Relaxed structures from a DFT study of an O vacancy near the interface of amorphous HfO2 on amorphous Al2O3

They can include metastable forms and reference structures, such as a clean host or a free molecule. Learned potentials proposed many of the starting structures, and made any amorphous part.

A periodic cell (Al104Hf80O315, charge +2), relaxed in HSE06:
499
Lattice="11 11 0 -11 11 0 0 0 23.3476" pbc="T T T"
Al 1.007 1.675 0.04
O 0.639 4.625 0.012
Al 1.54 12.938 0.028
O -4.498 13.634 0.033
Al 3.341 18.105 0
O 2.645 2.846 0.052
O 0.793 15.54 0.137
Hf 0.089 17.68 0.103
Al -3.276 5.343 0.176
Hf 0.205 6.702 0.29
Hf 4.809 13.129 0.389
O 3.708 5.471 0.538
O -3.134 7.073 0.469
Hf -6.001 9.533 0.505
O 2.395 11.47 0.496
O -3.524 18.401 0.464
Hf 1.404 9.736 0.592
Hf -6.452 13.229 0.606
O -1.299 14.119 0.579
Hf -9.507 9.732 0.671
O 3.659 16.436 0.679
Hf -2.802 12.884 0.804
Hf 8.465 12.99 0.787
O -0.383 2.321 1.04
Hf -2.642 8.84 1.013
Hf 8.316 9.05 1.043
Hf 4.742 9.926 0.976
O 1.864 7.733 1.121
O 1.861 18.647 1.128
O -0.597 19.526 1.101
O -0.618 8.426 1.159
O -6.395 7.608 1.265
O 4.569 7.756 1.34
O -9.105 11.711 1.274
O 8.699 11.104 1.425
O -2.297 11.048 1.455
O -3.541 16.077 1.604
O -4.44 9.688 1.661
O -7.574 9.851 1.703
O -3.792 4.953 1.818
O 6.519 9.784 1.803
O 1.108 13.16 1.766
O -0.902 5.739 1.88
Hf 5.319 5.752 1.893
O 5.026 14.526 1.874
O 4.575 11.941 2.001
O -5.983 14.745 2.006
O -0.686 16.959 2.047
Hf 0 4.002 2.16
Hf 0.107 14.972 2.158
Hf 5.11 16.55 2.199
O 3.23 9.883 2.284
O -6.399 12.174 2.255
O 0.815 10.174 2.503
O 7.252 12.847 2.618
O -3.772 12.828 2.701
O 1.209 20.616 2.705
Hf 2.425 11.836 2.769
Hf -8.047 8.165 2.892
O 1.633 4.4 3.037
Hf 2.98 7.978 3.036
O 1.682 15.555 3.049
O 8.619 9.037 3.135
O -2.404 9.057 3.139
Hf -0.242 19.113 3.145
Hf -0.274 8.526 3.237
Hf -8.185 11.349 3.155
O 3.899 6.234 3.334
Hf -3.433 10.914 3.252
Hf 7.529 10.942 3.322
Hf -2.619 16.33 3.388
O -1.465 3.617 3.529
Hf -2.663 5.351 3.488
O -4.423 6.558 3.546
O -4.421 17.52 3.501
O 1.225 7.288 3.635
O -1.407 14.646 3.551
O 3.937 17.608 3.589
Hf 5.439 13.627 3.663
Hf -5.631 13.647 3.755
O 1.438 18.165 3.799
O 3.612 12.915 4.103
O -1.507 7.023 4.185
O 4.645 15.476 4.185
O -7.505 9.597 4.28
O -7.389 12.834 4.335
O -3.889 15.012 4.334
O -1.546 17.948 4.26
O -3.897 3.982 4.438
O -1.974 11.606 4.502
O 9.088 11.572 4.46
O -9.643 11.866 4.467
O 1.386 11.999 4.495
O -4.541 9.856 4.635
Hf 2.521 16.405 4.616
Hf 2.633 5.136 4.654
Hf -3.506 8.037 4.712
Hf 7.492 7.999 4.709
O 6.434 9.8 4.651
O -6.458 15.257 4.673
O 3.34 8.774 4.776
Hf -2.56 13.558 5.049
O -0.156 20.069 4.973
O -0.16 9.232 5.076
O 6.575 12.536 5.129
Hf 8.486 13.508 5.061
O -4.503 12.681 5.277
Hf 10.863 11.046 5.462
Hf -0.13 11.211 5.502
O 1.909 3.532 5.61
Hf -5.307 5.681 5.582
O 1.991 14.658 5.587
O -3.244 6.109 5.682
Hf -5.283 16.632 5.671
O -3.256 17.08 5.745
O -5.262 7.711 5.799
O 5.803 7.671 5.867
Hf -6.284 9.463 5.949
O 1.315 6.081 6.025
Hf 4.701 9.371 6.011
O -0.959 5.112 6.127
Hf -0.475 7.219 6.109
O 4.239 11.355 6.085
Hf 2.704 12.747 6.1
O 1.294 17.142 6.124
O -0.683 2.071 6.172
O -2.401 8.647 6.22
O 8.597 8.657 6.206
O -6.781 11.37 6.225
Hf -8.35 12.69 6.236
O -0.671 13.155 6.178
O -0.941 16.167 6.218
Hf -0.527 18.266 6.192
O 3.789 6.009 6.388
O 3.796 16.969 6.39
O 1.469 11.092 6.847
O -2.87 3.18 6.909
O -9.554 11.033 6.87
O 4.461 13.911 6.906
O -2.857 14.218 6.909
Hf 0.628 4.177 7.039
Hf 0.661 15.181 7.026
O -6.651 13.889 7.104
Hf -5.281 12.341 7.249
Hf 5.732 12.291 7.188
O 0.932 8.235 7.332
O 9.941 10.621 7.394
O -1.052 10.689 7.392
O 0.918 19.239 7.394
O -4.716 5.099 7.458
Hf -2.583 5.128 7.474
O 7.787 11.832 7.541
O -4.739 16.062 7.536
Hf -2.582 16.143 7.519
Hf 7.968 9.849 7.619
Hf -3.017 9.896 7.585
O -5.059 10.159 7.571
O -3.228 11.875 7.616
Hf 2.556 7.01 7.685
O -7.315 8.78 7.679
O 5.928 10.167 7.661
Hf 2.555 17.996 7.729
O 3.706 8.764 7.791
O 1.651 13.485 7.821
O 1.57 2.476 7.89
O -1.423 6.949 7.853
O -1.505 18.018 7.919
Hf -1.514 1.806 8.087
Hf -1.52 12.848 8.111
O -0.93 3.836 8.413
O 1.505 5.38 8.402
Hf 0.679 9.988 8.365
O 1.514 16.358 8.436
Hf 0.647 20.975 8.427
O -0.904 14.842 8.453
Hf 4.947 15.081 8.608
O -7.129 11.845 8.735
O 3.914 11.862 8.681
Hf -6.09 15.08 8.714
O 6.046 13.404 8.914
O -4.949 13.41 8.989
O 4.118 5.951 9.299
O 4.154 16.927 9.269
O -0.001 0.818 9.396
O -2.608 9.262 9.367
O 8.417 9.288 9.422
Hf -6.743 9.945 9.392
Hf 4.29 9.973 9.41
O 0.027 11.852 9.376
O -2.614 5.497 9.518
Hf 2.217 12.696 9.631
O 3.25 14.532 9.645
O -2.616 16.486 9.568
O 3.181 3.57 9.708
O 2.15 10.392 9.735
Hf -8.785 12.715 9.679
O -8.859 10.359 9.772
Hf -1.558 7.361 9.862
O 2.242 7.355 9.921
O 0.001 8.725 9.907
O 2.314 18.337 9.912
Hf -1.566 18.353 9.928
O -2.09 2.195 9.997
O -5.235 8.482 9.952
O 5.784 8.492 10.001
O -2.089 13.192 10.013
O 0.025 19.671 9.963
Hf 2.17 5.275 10.306
Hf 2.246 16.212 10.295
O -5.178 10.95 10.399
O 5.849 10.977 10.423
Hf -1.415 4.072 10.52
O 0.798 3.793 10.556
O 0.858 14.772 10.573
Hf -1.408 15.073 10.551
O -5.418 14.995 10.831
O 5.626 15.015 10.764
Hf -6.466 7.176 10.859
Hf 4.529 7.183 10.878
Hf -5.415 12.892 10.908
Hf 5.557 12.923 10.86
O -0.461 6.064 10.993
O -0.48 17.034 11.04
Hf -3.769 9.619 11.055
Hf 7.228 9.625 11.089
O -7.345 8.993 11.237
O 3.638 9.001 11.225
Hf -0.83 0.881 11.327
Hf -0.812 11.868 11.316
O 3.683 12.529 11.271
O -7.305 12.555 11.288
Hf 1.52 8.927 11.369
Hf 1.534 19.917 11.405
O -2.633 7.885 11.473
O -2.637 18.89 11.524
O 1.27 1.463 11.614
O 1.271 12.438 11.606
O -2.776 11.283 11.754
O 8.228 11.292 11.769
O -2.77 4.438 12.022
Al -4.494 4.779 12.034
O 3.21 5.98 11.999
O -4.859 6.52 11.999
O 6.131 6.506 12.022
O 3.222 16.957 11.995
O -0.831 2.746 12.132
O -0.038 10.118 12.109
O -0.823 13.726 12.13
O -2.781 15.417 12.052
Al -4.505 15.765 12.075
O -0.02 21.132 12.101
Al 0.873 3.203 12.238
Al 0.883 14.175 12.25
O -4.552 13.055 12.717
O 6.416 13.051 12.684
Al -0.257 6.29 12.759
O 1.107 7.469 12.812
Al -8.279 12.222 12.759
Al 2.714 12.189 12.754
Al -0.253 17.255 12.798
O 1.116 18.438 12.833
Al -3.515 7.335 12.957
O -4.169 9.099 12.982
O 6.804 9.089 13.007
Al -3.531 18.326 12.988
O 0.677 4.815 13.081
O 0.656 15.767 13.118
O -8.882 10.441 13.207
O 2.099 10.429 13.224
Al -2.909 12.301 13.341
Al 8.074 12.315 13.329
O 2.227 2.921 13.381
O 2.227 13.881 13.395
O -1.941 6.329 13.529
Al 2.727 6.604 13.625
O -6.77 11.631 13.647
O 9.81 11.739 13.647
O -1.946 17.31 13.564
Al 2.74 17.577 13.633
O 4.208 11.609 13.668
O -1.196 11.721 13.667
O -4.444 4.59 13.817
Al -2.655 4.527 13.935
Al 0.308 10.643 13.891
O -4.45 15.567 13.857
Al 0.322 21.665 13.863
O -7.473 8.184 13.991
O 3.531 8.181 13.992
Al -2.656 15.51 13.967
Al -5.394 12.523 14.207
Al 5.588 12.513 14.189
O -2.412 2.792 14.275
Al -7.435 10.006 14.257
Al 3.547 9.993 14.286
O -2.401 13.776 14.298
O 4.351 5.849 14.491
O -4.008 11.443 14.536
O 6.991 11.451 14.52
O 4.361 16.857 14.458
Al 1.505 4.102 14.676
O -4.262 7.319 14.711
O 6.733 7.282 14.735
Al -4.182 9.673 14.667
Al 6.803 9.687 14.679
Al 1.502 15.042 14.704
O 0.853 1.184 14.869
Al -0.806 2.106 14.874
O 0.832 12.159 14.911
Al -0.813 13.078 14.922
Al -6.124 7.513 15.015
Al 4.875 7.513 15.025
O 1.934 5.85 15.072
Al -5.644 15.585 15.133
Al 5.356 15.583 15.091
O 1.951 16.787 15.074
O -0.208 9.608 15.234
O -0.198 20.603 15.173
O -0.202 3.801 15.272
O -5.843 9.49 15.301
O 5.154 9.469 15.315
O -0.201 14.767 15.328
O -5.818 13.769 15.406
O 5.197 13.787 15.358
O 8.211 9.145 15.603
O -2.794 9.159 15.633
O -2.616 5.184 15.749
O 3.019 10.746 15.809
O -7.933 10.818 15.768
O -2.61 16.164 15.787
Al -2.82 7.283 15.873
Al -2.81 18.259 15.872
O 2.366 3.199 15.989
Al -8.822 12.346 16.021
O 2.364 14.141 16.022
Al 2.154 12.289 16.074
O -1.043 7.041 16.167
O -1.036 18.028 16.175
Al 9.318 10.38 16.317
O -1.402 12.169 16.333
O 9.629 12.177 16.276
Al -0.793 5.158 16.379
Al -1.703 10.376 16.396
Al -0.8 16.124 16.424
Al 0.022 8.415 16.515
Al 0.038 19.405 16.452
O -6.708 7.318 16.671
O 4.293 7.342 16.694
Al 2.253 6.241 16.815
O 5.814 15.826 16.841
Al 2.226 17.178 16.812
O -5.173 15.859 16.874
Al -6.657 10.276 16.977
Al 4.313 10.265 17.033
Al 5.476 13.377 17.132
O 1.597 18.853 17.111
Al -3.403 4.584 17.25
O 1.565 7.87 17.212
Al -5.537 13.376 17.178
O 0.715 5.41 17.284
O 5.23 11.717 17.274
O -3.798 13.796 17.343
O 7.234 13.786 17.335
Al -3.385 15.584 17.311
O 0.687 16.409 17.334
O -3.7 7.165 17.443
O -5.744 11.706 17.424
Al 8.525 12.618 17.544
O -3.661 18.153 17.467
O 8.032 10.94 17.6
Al -2.527 12.619 17.58
O -0.642 20.659 17.583
O -0.652 9.661 17.665
O -3.022 10.941 17.66
O -8.508 12.551 17.73
Al 2.51 3.398 17.771
Al -5.425 7.599 17.81
Al 5.608 7.626 17.808
O 2.44 12.497 17.785
Al 2.503 14.338 17.813
O -1.441 4.299 17.852
O 3.178 5.171 17.914
O -1.478 15.283 17.91
O 3.167 16.133 17.91
O -5.511 9.314 18.037
O 5.556 9.341 18.067
O -8.059 10.021 18.157
O 2.908 10.005 18.242
O 4.388 14.127 18.415
O -6.605 14.18 18.444
Al 4.895 15.934 18.439
Al 4.908 4.992 18.457
Al 2.114 19.596 18.629
Al -4.194 10.246 18.741
Al 6.967 10.171 18.727
Al 2.028 8.613 18.759
Al 0.109 4.995 18.936
O 1.141 3.495 18.964
O -3.441 5.066 18.966
O 1.123 14.478 18.981
Al 0.088 15.978 19.007
O -3.449 16.068 19.044
O -1.787 2.033 19.092
O -5.688 6.534 19.163
O 5.332 6.593 19.178
O -1.32 6.787 19.182
Al -3.061 6.901 19.18
Al -8.26 11.464 19.18
O -1.967 13.042 19.164
Al -2.99 17.904 19.213
Al -0.267 21.314 19.179
Al -0.329 10.312 19.288
Al 2.687 11.464 19.278
O -1.256 17.664 19.303
Al -2.236 3.812 19.493
O -3.447 8.83 19.539
O 7.8 8.801 19.5
O -10.069 11.536 19.523
O 0.853 11.556 19.631
Al -2.256 14.806 19.614
O 0.661 19.886 19.601
O 0.565 8.868 19.796
O 1.112 6.196 19.868
O 1.122 17.17 19.906
O 3.07 18.875 19.892
O 3.034 7.922 19.993
Al 1.052 2.197 20.141
O 6.824 11.376 20.105
O -4.374 11.397 20.205
Al 1.003 13.247 20.242
Al -0.168 7.331 20.325
O -1.632 10.776 20.343
O -8.199 12.935 20.269
O 2.754 12.959 20.318
O 5.359 15.382 20.27
O -5.698 15.476 20.325
Al -0.058 18.43 20.282
O 9.545 10.787 20.355
Al 3.987 14.176 20.411
Al -7.068 14.264 20.381
O -0.86 4.391 20.476
O -7.115 10.572 20.467
O 3.856 10.628 20.506
Al 8.373 12.269 20.508
Al -2.793 12.275 20.56
O -0.79 15.16 20.566
O 7.779 13.971 20.72
Al 2.684 17.273 20.723
Al 2.646 6.321 20.761
O -3.717 6.875 20.93
O -3.268 14.03 20.904
Al -5.268 6.011 20.988
Al 5.756 6.113 20.985
O -3.659 17.938 20.973
Al -7.026 8.833 21.089
Al 4.045 8.887 21.132
O 2.987 15.521 21.12
O 2.908 4.54 21.157
Al -3.741 8.596 21.244
Al 7.388 8.687 21.224
Al 5.376 11.24 21.196
Al -5.854 11.522 21.252
O 5.765 9.314 21.427
O 5.094 13.187 21.437
O -6.028 13.324 21.486
Al 6.424 14.422 21.641
O -6.691 6.882 21.696
O 4.367 6.98 21.721
O 0.43 2.45 21.795
O -5.348 9.132 21.83
Al -4.679 14.512 21.75
O -0.264 18.859 21.942
O -0.619 7.186 21.997
O 0.512 13.402 21.983
Al -0.588 3.889 22.143
Al -1.455 10.614 22.071
Al 9.756 10.675 22.087
O -2.404 12.069 22.317
O 8.85 12.191 22.292
O -4.638 5.019 22.437
O 1.967 6.502 22.413
O -2.653 9.361 22.404
O 8.47 9.491 22.395
Al -0.621 14.887 22.377
O 1.953 17.386 22.387
O -4.596 16.133 22.473
O -7.879 8.956 22.694
O 0.111 10.4 22.687
O 3.297 9.056 22.827
O -10.658 10.925 22.818
O -1.516 16.477 22.777
Al 2.467 4.595 22.913
Al 2.549 15.623 22.893
O 5.285 11.268 22.97
O -6.096 11.379 23.021
O -2.009 4.105 23.173
O 3.003 13.927 23.222
Al 3.409 7.216 23.333
O 6.735 13.592 23.288
Al -3.166 16.773 23.324

A periodic cell (Al104Hf80O315, charge +1, net moment 1 μB), relaxed in HSE06:
499
Lattice="11 11 0 -11 11 0 0 0 23.3476" pbc="T T T"
Al 3.333 7.162 0.022
O -4.495 13.628 0.031
Al 0.989 1.691 0.073
O 2.652 2.836 0.069
Al -3.133 5.349 0.111
Hf 0.073 17.634 0.124
O 0.671 4.61 0.179
Hf -0.028 6.699 0.184
O -2.387 6.948 0.203
O 0.757 15.524 0.159
Hf 1.282 9.525 0.398
Hf 4.777 13.165 0.378
Hf -6.044 9.52 0.495
O -1.322 14.083 0.547
O -3.559 18.38 0.451
O 3.737 5.441 0.553
O 2.472 11.198 0.626
Hf -6.457 13.236 0.614
O 3.645 16.347 0.642
Hf -9.528 9.71 0.656
Hf -2.821 12.856 0.798
Hf 8.481 12.979 0.79
Hf -2.597 8.812 0.968
Hf 8.283 9.03 1.027
Hf 4.666 9.929 1.002
O -0.372 2.284 1.131
O 1.864 18.619 1.127
O -0.627 19.481 1.111
O -6.37 7.545 1.2
O 1.826 7.611 1.154
O -0.59 8.588 1.17
O 4.513 7.782 1.327
O -9.099 11.676 1.256
O -2.311 10.976 1.416
O 8.697 11.075 1.423
O -4.425 9.547 1.588
O -3.557 16.053 1.581
O -3.775 5.213 1.743
O -7.587 9.812 1.722
O 6.491 9.801 1.741
O 1.034 12.983 1.737
Hf 5.289 5.758 1.921
O 5.097 14.575 1.859
O -0.833 5.834 2.038
O 4.59 12.062 2.022
O -5.969 14.734 2.011
O -0.746 16.868 2.049
Hf 0.119 14.838 2.123
Hf 0.024 4.028 2.179
Hf 5.105 16.57 2.175
O -6.42 12.164 2.255
O 1.165 9.789 2.52
O 7.277 12.844 2.642
O 3.634 9.935 2.693
O -3.784 12.753 2.695
O 1.174 20.599 2.692
Hf 2.454 11.702 2.773
Hf -8.109 8.148 2.91
O 1.673 15.493 3.016
O 1.661 4.302 3.079
Hf 2.927 8.056 3.061
O -2.418 8.95 3.094
O 8.578 9.009 3.122
Hf -8.202 11.344 3.149
Hf -0.223 8.278 3.201
Hf -3.416 10.837 3.22
Hf -0.293 19.12 3.153
O 3.885 6.293 3.338
Hf 7.494 10.914 3.291
Hf -2.584 16.294 3.322
O -1.507 3.63 3.529
Hf -2.675 5.354 3.5
O -1.415 14.57 3.516
O -4.4 17.489 3.501
O -4.483 6.54 3.601
Hf 5.372 13.597 3.631
O 3.888 17.588 3.555
O 1.269 7.088 3.721
Hf -5.643 13.646 3.76
O 1.379 18.138 3.792
O 3.549 12.895 4.114
O 4.582 15.45 4.202
O -1.541 6.983 4.258
O -7.55 9.583 4.293
O -7.402 12.829 4.333
O -3.869 14.986 4.313
O -1.572 17.929 4.26
O -3.944 3.982 4.386
O -9.666 11.87 4.447
O -2 11.54 4.486
O 9.038 11.543 4.459
O 1.337 11.895 4.461
Hf 2.587 5.219 4.629
O -4.572 9.829 4.587
O 6.404 9.775 4.634
O -6.469 15.28 4.629
Hf 2.493 16.356 4.587
Hf -3.528 8.017 4.728
Hf 7.47 7.971 4.71
O 3.216 8.571 4.954
O -0.163 9.15 4.986
Hf -2.571 13.519 5.031
Hf 8.429 13.491 5.015
O -0.191 20.073 4.967
O 6.505 12.55 5.131
O -4.525 12.683 5.295
Hf 10.833 11.063 5.447
Hf -0.162 11.123 5.49
O 1.912 3.576 5.63
Hf -5.339 5.663 5.571
O 1.94 14.626 5.569
O -3.275 6.083 5.697
Hf -5.299 16.613 5.674
O -5.283 7.707 5.826
O -3.279 17.084 5.79
O 5.769 7.649 5.85
Hf -6.309 9.458 5.945
Hf 4.651 9.338 5.99
O -0.719 2.054 6.143
O 1.309 6.094 6.09
Hf -0.486 7.226 6.146
O 4.188 11.322 6.072
Hf 2.65 12.711 6.075
O 1.278 17.123 6.115
O -0.957 5.137 6.167
O 8.575 8.642 6.213
O -2.421 8.667 6.214
O -6.808 11.366 6.233
Hf -8.369 12.716 6.215
O -0.698 13.088 6.155
O -0.955 16.141 6.198
Hf -0.544 18.245 6.177
O 3.79 5.95 6.44
O 3.767 16.96 6.376
O 1.436 11.065 6.843
O -2.878 3.189 6.871
O -9.578 11.047 6.856
O 4.406 13.89 6.913
O -2.852 14.194 6.896
Hf 0.647 15.177 7.025
Hf 0.637 4.202 7.06
O -6.671 13.88 7.096
Hf -5.299 12.336 7.245
Hf 5.682 12.273 7.169
O 0.912 8.242 7.357
O -1.068 10.65 7.398
O 9.916 10.627 7.387
O 0.904 19.238 7.372
O -4.745 5.078 7.456
Hf -2.603 5.122 7.477
O 7.75 11.839 7.521
O -4.745 16.028 7.539
Hf -2.596 16.123 7.508
Hf -3.039 9.882 7.607
Hf 7.939 9.853 7.601
O -5.08 10.154 7.566
O 5.898 10.153 7.646
O -3.242 11.859 7.633
Hf 2.559 7.01 7.678
O -7.336 8.777 7.675
Hf 2.534 17.989 7.71
O 3.706 8.751 7.819
O 1.623 13.469 7.816
O 1.556 2.48 7.891
O -1.474 6.978 7.87
O -1.493 17.988 7.913
Hf -1.546 1.813 8.059
Hf -1.526 12.833 8.094
O -0.946 3.829 8.411
O 1.486 5.405 8.44
Hf 0.664 9.982 8.387
O -0.912 14.827 8.443
O 1.503 16.354 8.429
Hf 0.631 20.98 8.4
Hf 4.915 15.065 8.594
O -7.134 11.843 8.749
O 3.892 11.845 8.666
Hf -6.114 15.081 8.703
O 6.017 13.396 8.902
O -4.968 13.414 8.984
O 4.111 5.947 9.318
O 4.134 16.922 9.266
O -0.015 0.821 9.385
O -2.613 9.268 9.392
O 8.398 9.279 9.402
Hf -6.756 9.941 9.384
Hf 4.285 9.97 9.412
O 0.016 11.843 9.376
O -2.626 5.49 9.525
Hf 2.215 12.69 9.618
O -2.626 16.478 9.563
O 3.163 3.566 9.711
O 2.145 10.385 9.748
Hf -8.798 12.71 9.672
O 3.223 14.533 9.653
O -8.877 10.355 9.758
Hf -1.571 7.36 9.88
O -5.243 8.481 9.948
O -0.005 8.714 9.928
Hf -1.579 18.347 9.912
O 2.286 18.336 9.903
O 0.005 19.678 9.948
O -2.114 2.193 9.983
O 2.254 7.362 9.962
O 5.78 8.487 10.014
O -2.091 13.186 10.011
Hf 2.17 5.275 10.324
Hf 2.222 16.221 10.293
O -5.189 10.949 10.402
O 5.858 10.98 10.406
Hf -1.426 4.068 10.515
Hf -1.421 15.068 10.543
O 0.782 3.807 10.57
O 0.827 14.785 10.566
Hf -6.472 7.168 10.848
O -5.433 14.994 10.835
O 5.625 15.014 10.764
Hf 4.516 7.188 10.89
Hf -5.432 12.895 10.9
Hf 5.574 12.925 10.859
O -0.476 6.067 11.01
O -0.489 17.041 11.031
Hf -3.783 9.623 11.063
Hf 7.228 9.625 11.081
O -7.361 8.986 11.224
O 3.645 9.013 11.245
Hf -0.836 0.875 11.308
Hf -0.817 11.87 11.313
O 3.698 12.524 11.255
O -7.32 12.559 11.289
Hf 1.527 8.927 11.379
Hf 1.516 19.913 11.379
O -2.649 7.887 11.488
O -2.644 18.888 11.515
O 1.258 1.467 11.611
O 1.275 12.45 11.594
O -2.778 11.28 11.76
O 8.227 11.294 11.771
O -2.764 4.454 12.033
Al -4.491 4.779 12.035
O 3.211 5.971 12.024
O -4.87 6.52 11.998
O 6.124 6.505 12.036
O 3.211 16.97 11.99
O -0.852 2.734 12.118
O -0.032 10.128 12.11
O -0.827 13.726 12.134
O -2.793 15.415 12.053
Al -4.519 15.762 12.079
O -0.025 21.134 12.101
Al 0.85 3.201 12.242
Al 0.879 14.181 12.238
Al 2.726 12.203 12.738
O -4.554 13.054 12.709
O 6.431 13.077 12.687
Al -0.264 6.295 12.771
O 1.109 7.465 12.828
Al -8.289 12.228 12.757
Al -0.26 17.26 12.787
O 1.106 18.446 12.824
Al -3.533 7.337 12.965
O -4.195 9.099 12.985
O 6.814 9.095 13.007
Al -3.532 18.329 12.984
O 0.639 4.802 13.104
O 0.659 15.777 13.104
O 2.114 10.438 13.21
O -8.891 10.464 13.223
Al -2.909 12.304 13.339
Al 8.088 12.338 13.325
O 2.208 2.921 13.387
O 2.236 13.898 13.374
O -1.944 6.351 13.553
Al 2.729 6.609 13.641
O -6.771 11.64 13.639
O -1.951 17.312 13.556
Al 2.731 17.594 13.624
O 4.223 11.633 13.659
O -1.197 11.724 13.669
O 9.812 11.752 13.658
O -4.432 4.621 13.825
Al 0.318 10.656 13.882
O -4.465 15.55 13.864
Al 0.315 21.677 13.865
Al -2.648 4.551 13.951
O -7.487 8.201 13.993
O 3.543 8.184 14
Al -2.666 15.513 13.965
Al -5.393 12.527 14.198
Al 5.6 12.539 14.195
O -2.398 2.815 14.282
Al -7.438 10.023 14.258
Al 3.562 10.005 14.27
O -2.404 13.779 14.297
O 4.36 16.872 14.445
O 4.35 5.847 14.519
O -4.01 11.446 14.536
O 7.002 11.472 14.516
Al 1.495 4.103 14.685
O -4.269 7.329 14.725
O 6.74 7.288 14.735
Al -4.191 9.674 14.666
Al 6.816 9.71 14.672
Al 1.507 15.058 14.687
O 0.845 1.196 14.892
Al -0.807 2.12 14.895
O 0.847 12.176 14.884
Al -0.803 13.091 14.904
Al -6.135 7.527 15.009
Al 4.888 7.516 15.033
O 1.929 5.847 15.079
Al 5.372 15.62 15.099
O 1.947 16.804 15.066
O -0.198 9.619 15.217
Al -5.648 15.574 15.152
O -0.199 20.618 15.181
O -0.197 3.812 15.323
O -5.854 9.504 15.297
O 5.167 9.488 15.304
O -0.196 14.779 15.31
O -5.816 13.738 15.437
O 5.221 13.827 15.356
O -2.791 9.165 15.616
O 8.209 9.165 15.615
O -2.603 5.217 15.77
O 3.042 10.771 15.785
O -7.913 10.853 15.775
O -2.61 16.168 15.778
Al -2.803 7.292 15.871
Al -2.81 18.275 15.875
O 2.37 3.21 15.999
Al 2.173 12.308 16.047
Al -8.827 12.365 16.032
O 2.373 14.16 16.002
O -1.029 7.069 16.208
O -1.038 18.041 16.165
Al 9.315 10.4 16.334
O -1.371 12.189 16.323
O 9.618 12.198 16.29
Al -0.773 5.189 16.414
Al -1.713 10.398 16.372
Al -0.802 16.13 16.411
Al 0.042 8.45 16.518
Al 0.033 19.417 16.457
O -6.709 7.307 16.661
O 4.315 7.361 16.704
Al 2.267 6.251 16.816
Al 2.22 17.189 16.806
O -5.164 15.864 16.878
O 5.823 15.869 16.859
Al -6.688 10.273 16.995
Al 4.371 10.303 16.991
Al 5.511 13.425 17.129
O 1.593 18.864 17.116
O 1.611 7.905 17.159
O 5.282 11.759 17.217
Al -5.522 13.345 17.208
Al -3.392 4.687 17.306
O 0.728 5.462 17.334
O -3.793 13.799 17.35
Al -3.379 15.591 17.309
O 0.676 16.426 17.325
O 7.26 13.859 17.372
O -3.665 7.166 17.459
O -5.692 11.659 17.533
O -3.646 18.157 17.47
O -0.667 9.697 17.639
O -3.035 10.982 17.608
O 8.043 10.965 17.627
Al -2.496 12.645 17.564
Al 8.52 12.649 17.562
O -0.64 20.672 17.591
O -8.492 12.554 17.738
Al 2.535 3.402 17.783
Al -5.411 7.585 17.793
Al 5.629 7.644 17.818
O 2.466 12.512 17.755
Al 2.514 14.346 17.796
O -1.43 4.401 17.902
O 3.196 5.179 17.913
O -1.482 15.273 17.89
O 3.159 16.139 17.897
O -5.553 9.29 18.002
O 5.596 9.366 18.042
O -8.095 10.03 18.166
O 3.004 10.041 18.207
O 4.407 14.147 18.407
O -6.601 14.171 18.435
Al 4.875 15.954 18.442
Al 4.923 4.993 18.464
Al -4.297 10.353 18.641
Al 2.098 19.592 18.647
Al 2.139 8.638 18.689
Al 6.985 10.181 18.75
O 1.173 3.518 18.982
Al 0.162 5.028 19.001
O -3.4 5.159 19.041
O 1.135 14.498 18.958
Al 0.086 15.988 19.001
O -3.44 16.065 19.043
O -1.779 2.063 19.099
O -5.706 6.548 19.155
O 5.361 6.598 19.178
Al -3.027 7.027 19.241
Al -0.294 10.36 19.242
Al -8.284 11.473 19.202
O -1.947 13.026 19.16
Al -2.992 17.899 19.226
Al -0.272 21.329 19.19
Al 2.706 11.476 19.254
O -1.255 17.676 19.304
Al -2.226 3.847 19.514
O -1.322 7.041 19.505
O 7.786 8.798 19.518
O -3.492 8.952 19.464
O -10.091 11.569 19.54
O 0.877 11.608 19.59
Al -2.252 14.796 19.605
O 0.648 19.897 19.62
O 0.707 8.982 19.66
O 1.104 6.259 19.931
O 1.126 17.173 19.901
O 3.052 18.866 19.905
O 3.075 7.897 19.955
O 6.812 11.38 20.126
Al 1.043 2.233 20.182
O -4.373 11.405 20.203
Al 1.035 13.281 20.226
O -8.209 12.935 20.286
O 2.786 12.965 20.28
O 5.352 15.413 20.28
O -5.706 15.469 20.304
Al -0.057 18.427 20.3
O -1.537 10.784 20.395
O 9.528 10.796 20.354
Al 4.007 14.183 20.408
Al -7.069 14.255 20.396
O -0.832 4.389 20.464
Al 0.001 7.566 20.467
O -7.131 10.576 20.467
O 3.833 10.617 20.53
Al 8.369 12.289 20.516
O -0.793 15.181 20.542
Al -2.778 12.256 20.555
O 7.779 13.989 20.719
Al 2.666 6.304 20.789
Al 2.675 17.246 20.751
O -3.777 7.044 20.937
O -3.264 14.016 20.883
Al -5.241 6.056 20.963
Al 5.747 6.1 20.991
O -3.669 17.931 20.981
Al -7.044 8.83 21.088
Al 4.027 8.861 21.141
O 2.974 15.48 21.145
O 2.908 4.511 21.169
Al 7.363 8.675 21.238
Al -3.75 8.775 21.169
Al 5.356 11.236 21.222
Al -5.85 11.497 21.269
O 5.106 13.212 21.444
O 5.74 9.306 21.459
O -6.02 13.308 21.482
O -6.696 6.873 21.694
O 4.339 6.95 21.729
Al 6.441 14.449 21.658
Al -4.669 14.488 21.742
O 0.432 2.518 21.842
O -5.368 9.201 21.813
O 0.523 13.44 21.937
O -0.251 18.838 21.965
O 0.1 8.222 22.149
Al -1.365 10.686 22.133
Al 9.736 10.67 22.087
Al -0.53 4.037 22.172
O -2.448 12.064 22.313
O 8.826 12.176 22.295
O -4.511 5.083 22.382
O 1.938 6.388 22.426
O -2.621 9.416 22.39
O 8.467 9.471 22.386
Al -0.62 14.867 22.358
O -4.597 16.109 22.444
O 1.928 17.338 22.395
O -7.892 8.945 22.693
O 3.196 8.985 22.802
O -10.678 10.922 22.818
O -1.531 16.457 22.761
Al 2.452 4.599 22.948
O 0.163 11.008 22.928
Al 2.495 15.48 22.912
O 5.229 11.292 22.991
O -6.098 11.379 23.042
O 2.877 13.739 23.243
O -1.955 4.016 23.254
Al 1.373 12.565 23.335
O 6.74 13.629 23.3
Al -3.181 16.754 23.309
Al 3.326 18.032 23.338
